Relaxed surfaces of CaSc2Te4 (Pnma)

Miller indices refer to the conventional cell with roughly a = 13.1 Å, b = 4.2 Å, c = 15.3 Å. A slab's termination, or an adsorbate's site, needn't be the most stable one. Unless it was free, the lattice is the bulk crystal's, which may come from another functional.

A (100) slab (4 Ca, 8 Sc and 16 Te atoms), relaxed in r2SCAN:
28
Lattice="4.1858 0 0 0 15.176 0 0 0 28.1246" pbc="T T F"
Te 3.139 2.575 8.139
Ca 1.046 4.825 8.426
Te 3.139 7.097 8.957
Te 1.046 14.07 9.318
Sc 1.046 8.956 9.87
Sc 1.046 1.606 10.011
Te 3.139 10.808 10.159
Sc 3.139 13.551 11.214
Te 1.046 4.316 11.433
Te 3.139 1.137 12.025
Sc 3.139 6.136 12.084
Te 1.046 8.125 12.532
Te 1.046 12.707 13.292
Ca 3.139 10.29 13.875
Ca 1.046 2.702 14.25
Te 3.139 5.119 14.833
Te 3.139 0.537 15.592
Sc 1.046 13.724 16.04
Te 1.046 8.725 16.1
Te 3.139 11.904 16.692
Sc 1.046 5.963 16.911
Te 1.046 3.22 17.966
Sc 3.139 9.194 18.114
Sc 3.139 1.368 18.255
Te 3.139 6.482 18.807
Te 1.046 14.685 19.168
Ca 3.139 12.413 19.698
Te 1.046 10.163 19.985
